Relaxed structures from a DFT study of one NO molecule in amorphous SiOCN with 11% H (modelled as Si40O40N18C10H14)

They can include metastable forms, forms that only their symmetry keeps from distorting, and reference structures, such as a clean host or a free molecule. Many lattices were held, and may come from another functional. Learned potentials proposed many of the starting structures, and made any amorphous part.

A cell of the film with one added NO (10 C, 14 H, 19 N, 41 O and 40 Si atoms, net moment 1 μB), relaxed in r2SCAN+rVV10:
124
Lattice="11.2097 -0.1051 0.1623 -0.1026 11.5566 -0.0833 0.1609 -0.0828 11.475" pbc="T T T"
Si 4.424 4.352 0.15
N 0.671 5.893 0.091
H 6.268 1.822 0.169
Si 5.143 7.062 0.185
C 6.148 0.742 0.351
O 10.287 9.04 0.437
Si 0.543 9.845 0.435
O 11.193 1.154 0.51
Si 3.472 9.292 0.476
Si 8.223 7.198 0.608
N 1.858 8.762 0.612
C 6.686 6.162 0.743
Si 7.91 0.32 0.941
Si 4.345 0.587 0.948
H 0.259 3.718 1.049
O 4.494 8.199 1.126
O 0.863 6.11 1.221
O 8.791 1.669 1.306
O 3.864 10.631 1.324
H 1.704 8.196 1.447
Si 10.376 1.668 1.788
N 0.007 3.238 1.91
N 4.837 4.248 1.893
O 8.908 7.147 2.048
O 0.492 10.409 1.99
O 4.06 1.697 2.165
O 7.766 10.928 2.191
Si 6.137 5.349 2.291
N 7.603 4.63 2.841
Si 4.489 3.019 3.103
Si 8.738 5.926 3.093
N 10.47 0.718 3.201
O 10.116 5.185 3.291
O 5.779 6.472 3.447
Si 11.186 4.007 3.503
Si 10.864 10.691 3.481
O 6.866 8.902 3.554
Si 7.889 10.16 3.609
O 5.944 2.776 3.833
O 8.41 2.079 3.946
O 1.147 5.042 3.95
H 0.737 7.927 3.853
N 9.532 9.614 3.871
Si 7.439 3.372 4.006
Si 6.666 7.509 4.364
Si 9.861 1.615 4.5
H 2.377 2.991 4.538
C 8.405 6.866 4.581
O 10.795 2.932 4.667
C 3.412 3.302 4.737
O 0.556 10.912 4.728
C 0.261 7.705 4.819
Si 9.666 8.214 4.932
O 7.41 11.035 4.922
H 3.828 2.451 5.309
Si 0.595 5.916 5.265
N 7.875 4.055 5.508
H 0.764 8.362 5.545
O 5.87 7.818 5.737
Si 8.696 5.553 5.785
N 9.789 0.613 5.878
O 4.102 5.979 6.012
Si 3.179 4.637 6.181
N 10.357 5.25 6.193
Si 8.195 0.194 6.306
O 1.737 5.44 6.321
Si 11.284 -0.118 6.379
O 9.165 8.662 6.434
O 7.4 1.581 6.646
O 0.82 1.283 6.838
Si 4.841 7.189 6.816
Si 7.769 3.144 6.954
O 7.942 6.127 7.07
O 0.053 10.424 7.317
O 8.238 10.81 7.535
O 3.337 3.851 7.641
O 4.115 8.442 7.555
H 3.226 11.33 7.581
Si 10.504 4.484 7.723
H 1.589 7.635 7.841
Si 8.62 9.245 7.84
N 9.192 3.386 7.908
N 6.564 3.884 7.935
O 0.56 3.651 7.966
O 5.504 6.363 8.022
Si 6.883 5.561 8.136
Si 0.613 2.055 8.273
O 7.183 8.726 8.451
N 3.148 10.876 8.483
C 1.646 8.316 8.697
Si 0.295 9.567 8.741
O 10.556 5.717 8.814
Si 3.281 9.194 8.756
O 4.778 2.109 8.997
Si 3.325 2.909 9.002
N 2.074 1.721 9.069
C 9.799 8.699 9.194
Si 6.166 2.884 9.27
O 7.515 1.933 9.435
N 10.421 1.542 9.46
Si 9.022 2.618 9.47
C 7.753 6.185 9.576
Si 9.541 6.731 9.556
H 1.501 7.704 9.601
Si 2.493 0.22 9.84
Si 7.04 7.86 9.81
O 5.515 7.707 10.234
C 0.767 10.767 10.206
O 3.755 9.403 10.336
N 6.009 3.904 10.647
Si 10.68 0.343 10.698
C 3.115 3.595 10.749
H 2.421 4.442 10.728
H 6.268 0.231 10.81
N 8.819 3.78 10.762
Si 7.428 4.882 10.87
Si 9.273 9.421 10.853
H 9.678 4.256 11.044
O 3.444 0.661 11.139
N 9.061 11.115 11.072
H 2.602 2.77 11.244
O 9.682 6.512 11.198
N 7.869 8.526 11.238
O 4.184 5.848 11.462

A cell of the film with one added NO (10 C, 14 H, 19 N, 41 O and 40 Si atoms, net moment 1 μB), relaxed in r2SCAN+rVV10:
124
Lattice="11.2097 -0.1051 0.1623 -0.1026 11.5566 -0.0833 0.1609 -0.0828 11.475" pbc="T T T"
Si 4.423 4.343 0.146
O 0.792 5.991 0.061
H 6.274 1.831 0.18
Si 5.127 7.052 0.177
C 6.154 0.75 0.36
O -0.006 1.248 0.351
O 10.276 9.046 0.44
Si 0.532 9.851 0.438
Si 3.467 9.292 0.475
Si 8.191 7.212 0.604
N 1.851 8.777 0.624
C 6.67 6.158 0.736
Si 4.35 0.585 0.948
Si 7.916 0.325 0.951
H 0.372 3.658 1.05
O 4.478 8.187 1.121
N 1.117 6.036 1.178
O 8.807 1.672 1.311
O 3.88 10.626 1.322
H 1.7 8.224 1.471
Si 10.392 1.665 1.791
N 0.05 3.22 1.908
N 4.838 4.247 1.89
O 0.48 10.419 1.993
O 8.837 7.199 2.06
O 4.059 1.696 2.164
O 7.771 10.928 2.198
Si 6.143 5.345 2.289
N 7.618 4.631 2.841
Si 4.478 3.023 3.102
O 10.172 5.249 3.137
Si 8.75 5.941 3.074
N 10.468 0.726 3.211
O 5.79 6.465 3.449
Si 11.179 4.036 3.471
Si 10.861 10.698 3.49
O 6.871 8.898 3.567
Si 7.89 10.158 3.617
O 5.928 2.801 3.844
O 8.366 2.052 3.946
H 0.75 7.925 3.871
N 9.535 9.616 3.883
Si 7.433 3.374 4.006
O 1.131 5.04 3.976
Si 6.679 7.499 4.367
Si 9.832 1.627 4.493
H 2.357 2.997 4.528
O 10.711 2.985 4.63
C 8.427 6.855 4.581
C 3.394 3.299 4.731
O 0.554 10.921 4.735
C 0.269 7.709 4.837
Si 9.675 8.214 4.94
O 7.408 11.031 4.93
H 3.804 2.441 5.298
Si 0.596 5.919 5.287
N 7.885 4.048 5.508
H 0.77 8.367 5.563
O 5.88 7.801 5.741
Si 8.696 5.55 5.792
N 9.782 0.629 5.878
O 4.101 5.969 6.002
Si 3.176 4.63 6.182
N 10.355 5.256 6.207
Si 8.191 0.196 6.309
O 1.738 5.44 6.34
Si 11.276 -0.104 6.381
O 9.161 8.657 6.439
O 7.393 1.58 6.654
O 0.81 1.3 6.835
Si 4.837 7.179 6.812
Si 7.77 3.141 6.956
O 7.924 6.127 7.064
O 0.041 10.439 7.322
O 4.107 8.432 7.547
O 8.242 10.811 7.537
O 3.34 3.839 7.64
H 3.224 11.325 7.578
Si 10.5 4.487 7.738
H 1.575 7.632 7.837
Si 8.614 9.244 7.841
N 9.191 3.386 7.913
N 6.562 3.879 7.934
O 0.559 3.657 7.985
O 5.489 6.352 8.023
Si 6.873 5.557 8.136
Si 0.612 2.058 8.28
O 7.172 8.725 8.442
N 3.147 10.869 8.48
C 1.635 8.316 8.689
Si 3.274 9.187 8.75
Si 0.285 9.57 8.74
O 10.549 5.717 8.834
O 4.783 2.095 8.992
Si 3.331 2.896 9
N 2.074 1.712 9.066
C 9.791 8.7 9.198
Si 6.166 2.878 9.268
O 7.516 1.93 9.437
N 10.421 1.546 9.468
Si 9.021 2.619 9.476
C 7.743 6.186 9.572
Si 9.529 6.732 9.572
H 1.487 7.709 9.595
Si 2.492 0.211 9.839
Si 7.026 7.862 9.803
O 5.501 7.7 10.228
C 0.763 10.764 10.204
O 3.741 9.393 10.332
N 6.006 3.9 10.642
Si 10.679 0.342 10.7
H 2.409 4.397 10.735
H 6.281 0.241 10.817
C 3.122 3.569 10.75
N 8.813 3.782 10.766
Si 7.421 4.883 10.867
Si 9.262 9.424 10.854
O 3.446 0.648 11.138
H 9.668 4.251 11.066
N 9.059 11.12 11.076
H 2.63 2.729 11.241
O 9.653 6.519 11.215
N 7.848 8.539 11.228
O 4.169 5.837 11.451

A cell of the film with one added NO (10 C, 14 H, 19 N, 41 O and 40 Si atoms, net moment 1 μB), relaxed in r2SCAN+rVV10:
124
Lattice="11.2097 -0.1051 0.1623 -0.1026 11.5566 -0.0833 0.1609 -0.0828 11.475" pbc="T T T"
Si 4.44 4.308 0.149
H 6.293 1.788 0.176
Si 5.164 7.017 0.186
C 6.165 0.709 0.354
O 10.305 9.005 0.442
Si 0.552 9.823 0.449
O 11.201 1.106 0.527
Si 3.502 9.25 0.497
O 0.849 5.707 0.641
Si 8.243 7.156 0.612
C 6.705 6.119 0.748
N 1.881 8.763 0.708
Si 7.92 0.276 0.949
Si 4.369 0.548 0.954
H 0.256 3.677 1.079
O 4.517 8.147 1.138
O 8.799 1.625 1.317
O 3.921 10.586 1.335
N 1.403 6.331 1.46
H 1.757 8.433 1.667
Si 10.38 1.62 1.803
N 0.01 3.185 1.933
N 4.851 4.21 1.895
O 0.486 10.391 2.002
O 8.904 7.125 2.063
O 4.078 1.656 2.169
O 7.773 10.884 2.199
Si 6.153 5.308 2.295
N 7.621 4.59 2.849
Si 4.498 2.983 3.106
Si 8.754 5.892 3.096
N 10.47 0.68 3.221
O 10.143 5.161 3.27
Si 11.177 3.959 3.522
O 5.794 6.426 3.456
Si 10.864 10.654 3.499
O 6.873 8.859 3.568
Si 7.894 10.117 3.62
O 5.95 2.748 3.844
H 0.731 7.86 3.836
N 9.538 9.573 3.884
O 8.406 2.032 3.959
Si 7.448 3.336 4.015
O 1.153 4.987 3.956
Si 6.679 7.463 4.374
Si 9.855 1.572 4.518
H 2.383 2.949 4.536
C 8.42 6.822 4.59
O 10.778 2.897 4.691
C 3.419 3.257 4.737
O 0.563 10.87 4.74
C 0.274 7.661 4.817
Si 9.679 8.171 4.94
O 7.416 10.993 4.933
H 3.833 2.402 5.305
Si 0.608 5.874 5.271
N 7.891 4.013 5.518
H 0.792 8.326 5.524
O 5.881 7.77 5.749
Si 8.708 5.512 5.796
N 9.795 0.569 5.894
O 4.119 5.926 6.017
Si 3.192 4.587 6.185
N 10.371 5.212 6.202
Si 8.2 0.149 6.319
O 1.752 5.395 6.323
Si 11.189 11.399 6.308
O 9.183 8.62 6.444
O 7.409 1.539 6.658
O 0.829 1.245 6.844
Si 4.852 7.137 6.825
Si 7.783 3.102 6.963
O 7.951 6.086 7.078
O 0.067 10.385 7.33
O 8.245 10.765 7.547
O 3.35 3.799 7.644
O 4.115 8.384 7.563
H 3.258 11.273 7.6
Si 10.519 4.442 7.733
Si 8.632 9.2 7.848
N 9.208 3.344 7.915
N 6.579 3.84 7.944
H 1.58 7.579 7.86
O 0.576 3.609 7.977
O 5.514 6.316 8.035
Si 6.896 5.517 8.147
Si 0.63 2.012 8.283
O 7.196 8.677 8.453
N 3.167 10.818 8.501
C 1.645 8.266 8.71
O 10.573 5.673 8.828
Si 3.285 9.135 8.767
Si 0.3 9.525 8.752
O 4.796 2.062 9.005
Si 3.343 2.864 9.01
N 2.092 1.671 9.073
C 9.809 8.657 9.203
Si 6.183 2.839 9.278
O 7.535 1.889 9.442
N 10.438 1.501 9.471
Si 9.04 2.577 9.479
C 7.768 6.141 9.584
Si 9.556 6.686 9.573
H 1.498 7.659 9.618
Si 2.507 0.172 9.849
Si 7.059 7.818 9.817
O 5.534 7.678 10.242
C 0.78 10.725 10.214
O 3.734 9.324 10.354
Si 10.691 0.302 10.708
N 6.03 3.854 10.656
H 6.286 0.2 10.812
C 3.131 3.547 10.755
N 8.838 3.739 10.771
H 2.43 4.388 10.757
Si 7.444 4.838 10.879
Si 9.286 9.379 10.861
H 9.692 4.224 11.052
N 9.073 11.074 11.08
O 3.456 0.603 11.152
O 9.701 6.475 11.211
N 7.883 8.486 11.246
H 2.631 2.714 11.25
O 4.213 5.803 11.44

A cell of the film with one added NO (10 C, 14 H, 19 N, 41 O and 40 Si atoms, net moment 1 μB), relaxed in r2SCAN+rVV10:
124
Lattice="11.2097 -0.1051 0.1623 -0.1026 11.5566 -0.0833 0.1609 -0.0828 11.475" pbc="T T T"
Si 4.445 4.373 0.149
C 6.115 0.588 0.213
Si 5.162 7.088 0.177
O 10.279 9.066 0.42
Si 0.536 9.856 0.427
O 11.086 1.21 0.519
Si 3.438 9.279 0.492
Si 8.25 7.226 0.591
N 1.823 8.732 0.606
C 6.709 6.194 0.735
Si 7.845 0.256 0.863
Si 4.374 0.553 0.918
O 4.487 8.205 1.129
O 8.617 1.66 1.248
H 10.96 3.8 1.157
O 3.802 10.632 1.334
H 1.643 8.142 1.42
Si 10.176 1.702 1.748
N 4.87 4.288 1.89
N 10.863 3.251 2.008
O 8.908 7.216 2.044
O 0.477 10.438 1.97
O 4.32 1.685 2.134
O 7.735 10.903 2.141
Si 6.17 5.388 2.287
O 1.818 1.316 2.633
N 1.837 2.484 2.625
N 7.656 4.685 2.829
Si 4.555 3.046 3.088
Si 8.767 5.998 3.092
N 10.373 0.742 3.15
O 10.181 5.328 3.33
Si 10.837 10.735 3.446
Si 11.151 4.039 3.477
O 5.8 6.492 3.457
O 6.852 8.931 3.557
Si 7.879 10.184 3.584
H 0.75 7.972 3.821
O 8.406 2.129 3.93
O 5.98 2.871 3.869
O 1.169 5.027 3.902
N 9.525 9.646 3.851
Si 7.475 3.445 4.005
Si 6.674 7.541 4.372
Si 9.845 1.643 4.481
O 10.793 2.951 4.639
C 8.414 6.915 4.585
H 2.451 2.981 4.665
O 0.539 10.978 4.687
C 3.489 3.321 4.774
C 0.281 7.733 4.786
Si 9.683 8.254 4.916
O 7.414 11.084 4.888
Si 0.618 5.931 5.212
H 3.971 2.51 5.351
N 7.912 4.106 5.508
H 0.793 8.375 5.52
O 5.885 7.86 5.747
Si 8.727 5.603 5.784
N 9.788 0.654 5.867
O 4.123 6.026 6.026
Si 3.215 4.675 6.182
N 10.388 5.287 6.179
Si 8.192 0.227 6.284
O 1.761 5.458 6.269
Si 11.287 -0.074 6.357
O 9.196 8.706 6.421
O 7.407 1.621 6.628
O 0.833 1.322 6.815
Si 4.862 7.231 6.83
Si 7.788 3.181 6.941
O 7.974 6.168 7.075
O 0.066 10.468 7.298
O 8.23 10.835 7.509
O 4.137 8.477 7.574
H 3.269 11.365 7.603
O 3.346 3.902 7.654
Si 10.528 4.516 7.707
H 1.593 7.688 7.809
Si 8.629 9.274 7.822
N 9.213 3.42 7.891
N 6.581 3.917 7.924
O 0.579 3.681 7.955
O 5.533 6.4 8.028
Si 6.91 5.591 8.132
Si 0.628 2.083 8.258
O 7.197 8.746 8.436
N 3.168 10.907 8.501
C 1.649 8.355 8.675
Si 0.301 9.608 8.723
O 10.576 5.738 8.812
Si 3.286 9.223 8.766
O 4.784 2.151 8.995
Si 3.33 2.953 9.011
N 2.084 1.754 9.064
C 9.814 8.724 9.17
Si 6.18 2.916 9.259
N 10.43 1.562 9.432
O 7.531 1.962 9.416
Si 9.038 2.646 9.448
C 7.772 6.208 9.575
Si 9.561 6.756 9.552
H 1.495 7.733 9.57
Si 2.497 0.255 9.845
Si 7.053 7.882 9.797
O 5.529 7.753 10.234
C 0.77 10.804 10.208
O 3.728 9.41 10.355
N 6.032 3.915 10.65
H 6.211 -0.01 10.715
Si 10.67 0.369 10.68
N 8.847 3.814 10.741
C 3.12 3.625 10.765
H 2.42 4.471 10.788
Si 9.283 9.435 10.82
H 9.693 4.356 10.924
Si 7.443 4.903 10.867
N 9.053 11.122 11.02
O 3.431 0.693 11.154
O 9.716 6.537 11.195
N 7.884 8.548 11.216
H 2.625 2.787 11.254
H 6.398 1.565 11.419
O 4.217 5.868 11.435

A cell of the film with one added NO (10 C, 14 H, 19 N, 41 O and 40 Si atoms, net moment 1 μB), relaxed in r2SCAN+rVV10:
124
Lattice="11.5978 0.2171 0.1081 0.2184 11.4868 0.0479 0.108 0.0469 11.7764" pbc="T T T"
O 9.175 3.057 0.117
Si 4.698 10.041 0.142
Si 2.885 4.263 0.169
Si 7.198 6.719 0.237
N 6.407 10.637 0.154
O 1.507 5.124 0.376
Si 4.391 6.965 0.357
O 4.779 1.917 0.674
N 8.319 5.532 0.762
O 11.505 2.355 0.927
Si 6.091 2.783 1.063
O 5.854 6.91 1.154
O 3.055 7.161 1.2
O 7.148 1.563 1.369
Si 0.531 5.571 1.619
O 4.054 9.757 1.613
Si 7.112 11.439 1.585
O 3.201 3.735 1.672
O 11.713 7.371 1.766
N 10.841 4.678 2.014
O 8.61 10.89 2.058
Si 9.17 5.105 2.179
O 5.798 3.833 2.294
Si 11.368 3.069 2.428
O 8.387 3.796 2.775
Si 2.78 6.876 2.762
O 10.833 9.461 2.845
O 6.123 11.244 2.87
O 1.232 2.793 3.05
Si 0.367 8.099 3.002
Si 2.421 3.924 3.077
C 1.602 5.517 3.091
O 8.163 8.601 3.05
Si 9.249 9.833 3.113
O 9.242 6.317 3.247
N 2.102 8.434 3.212
Si 3.517 9.521 3.16
O 4.62 1.951 3.325
O 4.248 6.432 3.275
H 2.476 0.385 3.418
O 10.357 2.442 3.546
H 5.863 9.208 3.517
Si 5.074 3.451 3.714
Si 4.842 0.464 3.862
Si 8.227 7.288 4.03
C 3.377 11.166 3.955
Si 8.887 2.976 4.1
C 5.024 8.846 4.119
N 3.586 4.064 4.326
N 6.838 6.358 4.434
Si 5.238 7.062 4.403
H 7.992 0.652 4.466
O 11.639 7.439 4.502
Si 0.778 5.766 4.693
O 9.37 10.331 4.678
C 8.128 1.571 5.031
N 6.146 3.583 5.041
H 3.061 11.051 4.999
H 5.092 9.374 5.08
O 5.524 0.737 5.326
N 8.748 4.255 5.297
O 11.386 4.793 5.321
O 8.837 7.916 5.386
Si 7.169 4.946 5.511
Si 3.495 5.091 5.74
H 8.925 1.341 5.756
Si 6.484 2 5.791
O 1.978 5.709 5.818
N 4.528 6.482 5.857
Si 9.384 9.333 5.973
Si 10.072 4.616 6.272
H 11.797 8.71 6.402
O 9.761 6.059 6.874
O 6.491 8.121 6.916
O 3.987 4.182 7.002
C 10.878 8.841 6.975
O 8.319 9.925 7.079
Si 5.532 6.823 7.195
C 6.701 5.361 7.35
N 6.101 2.338 7.436
O 10.154 3.457 7.442
Si 5.47 3.958 7.692
Si 10.315 7.257 7.828
H 11.061 9.576 7.772
Si 7.537 8.809 7.982
O 4.728 7.307 8.548
N 11.456 6.359 8.786
C 8.746 7.629 8.769
Si 6.644 1.649 8.932
Si 9.495 3.208 8.936
Si 7.808 5.969 8.901
H 0.761 6.565 8.89
O 8.068 2.449 9.072
H 11.554 2.149 9.323
O 5.116 4.14 9.254
O 7.363 11.637 9.252
N 6.59 9.253 9.365
C 9.035 4.833 9.723
Si 5.591 7.925 9.822
H 9.767 10.618 9.754
O 5.344 1.703 9.905
N 10.699 2.308 9.852
H 2.743 3.107 9.948
Si 10.611 5.751 10.167
C 6.594 6.374 10.31
Si 7.373 10.451 10.381
Si 9.206 8.242 10.529
Si 5.598 4.865 10.606
C 9.239 10.089 10.552
N 1.246 8.472 10.655
N 3.004 2.888 10.911
Si 4.192 1.587 11.048
O 11.335 4.577 11.029
O 10.363 7.158 11.015
H 2.913 11.236 11.115
N 4.668 8.469 11.153
N 3.917 11.403 11.174
Si 10.839 3.043 11.404
Si 8.302 4.292 11.376
N 4.22 5.426 11.444
N 6.663 3.778 11.469
O 1.238 9.32 11.454
H 9.611 10.447 11.52
O 8.101 8.15 11.762

A cell of the film with one added NO (10 C, 14 H, 19 N, 41 O and 40 Si atoms, net moment 1 μB), relaxed in r2SCAN+rVV10:
124
Lattice="11.5978 0.2171 0.1081 0.2184 11.4868 0.0479 0.108 0.0469 11.7764" pbc="T T T"
O 9.175 3.054 0.117
Si 4.699 10.038 0.146
Si 2.885 4.264 0.168
Si 7.198 6.717 0.238
N 6.408 10.636 0.155
O 1.507 5.131 0.372
Si 4.393 6.965 0.358
O 4.778 1.921 0.676
N 8.317 5.528 0.763
O 11.504 2.354 0.928
Si 6.091 2.784 1.064
O 5.855 6.905 1.158
O 3.053 7.163 1.198
O 7.147 1.563 1.37
Si 0.532 5.574 1.618
O 4.061 9.753 1.618
Si 7.112 11.439 1.585
O 3.199 3.737 1.672
O 11.722 7.377 1.762
N 10.842 4.679 2.012
O 8.61 10.89 2.06
Si 9.17 5.105 2.178
O 5.798 3.834 2.295
Si 11.368 3.07 2.428
O 8.388 3.795 2.776
Si 2.78 6.878 2.761
O 10.831 9.46 2.85
O 6.123 11.245 2.871
O 1.232 2.795 3.05
Si 0.367 8.102 3.004
Si 2.421 3.925 3.077
C 1.602 5.518 3.09
O 8.161 8.601 3.052
Si 9.248 9.833 3.115
O 9.242 6.318 3.245
N 2.103 8.436 3.212
Si 3.519 9.522 3.163
O 4.619 1.953 3.326
O 4.248 6.436 3.275
H 2.476 0.386 3.417
O 10.358 2.443 3.547
H 5.864 9.215 3.531
Si 5.075 3.452 3.715
Si 4.843 0.465 3.862
Si 8.227 7.287 4.03
C 3.377 11.168 3.955
Si 8.887 2.976 4.101
C 5.023 8.847 4.127
N 3.586 4.066 4.326
N 6.838 6.358 4.435
Si 5.238 7.063 4.405
H 7.994 0.651 4.469
O 11.639 7.438 4.502
Si 0.778 5.766 4.692
O 9.367 10.331 4.681
C 8.129 1.572 5.033
N 6.146 3.583 5.043
H 3.061 11.055 4.999
H 5.085 9.372 5.091
O 5.524 0.737 5.326
N 8.748 4.255 5.298
O 11.386 4.792 5.322
O 8.838 7.915 5.386
Si 7.169 4.946 5.513
Si 3.495 5.091 5.74
H 8.926 1.344 5.759
Si 6.484 1.999 5.792
O 1.978 5.709 5.818
N 4.528 6.481 5.859
Si 9.384 9.332 5.975
Si 10.073 4.616 6.273
H 11.797 8.709 6.402
O 9.762 6.059 6.874
O 6.493 8.119 6.918
O 3.986 4.182 7.003
C 10.879 8.839 6.976
O 8.32 9.922 7.082
Si 5.532 6.821 7.198
N 6.099 2.336 7.437
O 10.154 3.455 7.442
C 6.701 5.359 7.351
Si 5.47 3.956 7.694
Si 10.315 7.256 7.831
H 11.061 9.576 7.771
Si 7.538 8.806 7.984
O 4.729 7.305 8.551
N 11.454 6.357 8.79
C 8.747 7.626 8.772
Si 6.642 1.646 8.933
Si 9.494 3.204 8.936
Si 7.808 5.966 8.902
H 0.773 6.54 8.872
O 8.067 2.445 9.072
H 11.555 2.151 9.322
O 5.115 4.137 9.255
O 7.363 11.634 9.254
N 6.591 9.251 9.366
C 9.035 4.828 9.723
Si 5.592 7.924 9.824
H 9.768 10.612 9.755
O 5.341 1.698 9.906
N 10.699 2.302 9.852
H 2.739 3.103 9.949
Si 10.609 5.746 10.169
C 6.595 6.372 10.311
Si 7.375 10.448 10.383
Si 9.208 8.236 10.535
O 1.285 8.642 10.474
Si 5.598 4.864 10.606
C 9.24 10.084 10.554
N 3.001 2.886 10.912
O 11.338 4.57 11.026
O 10.353 7.144 11.023
Si 4.191 1.586 11.051
N 4.675 8.467 11.157
H 2.911 11.236 11.167
N 3.916 11.403 11.184
Si 10.838 3.039 11.404
Si 8.302 4.289 11.376
N 4.221 5.426 11.444
N 1.188 9.282 11.443
N 6.662 3.775 11.468
H 9.614 10.443 11.521
O 8.099 8.149 11.766

A cell of the film with one added NO (10 C, 14 H, 19 N, 41 O and 40 Si atoms, net moment 1 μB), relaxed in r2SCAN+rVV10:
124
Lattice="11.5978 0.2171 0.1081 0.2184 11.4868 0.0479 0.108 0.0469 11.7764" pbc="T T T"
O 9.176 3.06 0.121
Si 4.7 10.041 0.148
Si 2.886 4.264 0.173
Si 7.198 6.721 0.242
N 6.408 10.639 0.161
O 1.509 5.128 0.38
Si 4.391 6.967 0.362
O 4.78 1.913 0.677
N 8.317 5.533 0.767
O 11.506 2.36 0.931
Si 6.09 2.783 1.065
O 5.854 6.91 1.16
O 3.054 7.164 1.205
O 7.149 1.565 1.373
Si 0.533 5.578 1.623
O 4.059 9.758 1.621
Si 7.113 11.441 1.59
O 3.202 3.735 1.676
O 11.717 7.378 1.771
N 10.842 4.683 2.018
O 8.612 10.893 2.063
Si 9.171 5.109 2.183
O 5.798 3.835 2.295
Si 11.369 3.074 2.432
O 8.388 3.8 2.78
Si 2.781 6.881 2.767
O 10.833 9.465 2.856
O 6.126 11.247 2.877
Si 0.368 8.103 3.008
O 1.232 2.797 3.054
Si 2.422 3.927 3.08
C 1.603 5.521 3.095
O 8.163 8.605 3.055
Si 9.249 9.836 3.119
N 2.103 8.439 3.217
Si 3.519 9.524 3.168
O 4.623 1.954 3.329
O 9.241 6.321 3.25
O 4.249 6.438 3.281
H 2.479 0.39 3.416
H 5.865 9.22 3.54
O 10.358 2.446 3.55
Si 5.076 3.454 3.717
Si 4.844 0.467 3.867
Si 8.227 7.292 4.034
C 3.378 11.172 3.957
Si 8.888 2.98 4.105
C 5.023 8.852 4.133
N 3.587 4.068 4.329
N 6.838 6.363 4.439
Si 5.238 7.067 4.41
H 7.994 0.656 4.469
O 11.64 7.441 4.508
Si 0.78 5.769 4.697
O 9.366 10.336 4.684
C 8.129 1.575 5.035
N 6.147 3.587 5.045
H 3.059 11.06 5
H 5.076 9.373 5.099
O 5.524 0.74 5.332
N 8.75 4.259 5.302
O 11.388 4.795 5.326
O 8.837 7.92 5.39
Si 7.17 4.95 5.515
Si 3.496 5.093 5.743
H 8.925 1.345 5.76
Si 6.485 2.003 5.795
O 1.979 5.711 5.824
N 4.53 6.483 5.864
Si 9.382 9.338 5.978
Si 10.074 4.621 6.277
H 11.796 8.716 6.402
O 9.766 6.064 6.877
O 6.492 8.122 6.923
O 3.988 4.183 7.006
C 10.878 8.847 6.977
O 8.318 9.928 7.085
Si 5.535 6.823 7.199
N 3.145 9.414 7.316
N 6.102 2.341 7.44
O 10.156 3.461 7.446
C 6.703 5.362 7.355
Si 5.471 3.96 7.696
Si 10.315 7.264 7.833
H 11.063 9.584 7.771
Si 7.537 8.812 7.988
O 2.452 9.613 8.233
O 4.728 7.305 8.554
N 11.456 6.369 8.795
C 8.747 7.632 8.774
Si 6.645 1.652 8.936
Si 9.497 3.211 8.94
Si 7.81 5.971 8.905
H 0.777 6.547 8.875
O 8.07 2.449 9.074
H 11.556 2.153 9.327
O 5.114 4.145 9.257
O 7.36 11.639 9.258
N 6.59 9.255 9.37
C 9.037 4.834 9.727
Si 5.594 7.926 9.829
H 9.764 10.618 9.757
O 5.343 1.711 9.906
N 10.701 2.31 9.856
H 2.748 3.11 9.95
Si 10.61 5.756 10.175
C 6.595 6.375 10.314
Si 7.372 10.453 10.387
Si 9.208 8.243 10.538
Si 5.598 4.866 10.61
C 9.237 10.091 10.557
N 3.004 2.889 10.914
O 11.338 4.579 11.031
O 10.356 7.156 11.024
H 2.934 11.207 11.034
Si 4.192 1.587 11.05
N 4.67 8.47 11.158
N 3.925 11.4 11.17
Si 10.84 3.047 11.408
Si 8.302 4.293 11.38
N 4.221 5.428 11.449
N 6.663 3.778 11.471
H 9.61 10.452 11.523
O 8.098 8.154 11.768
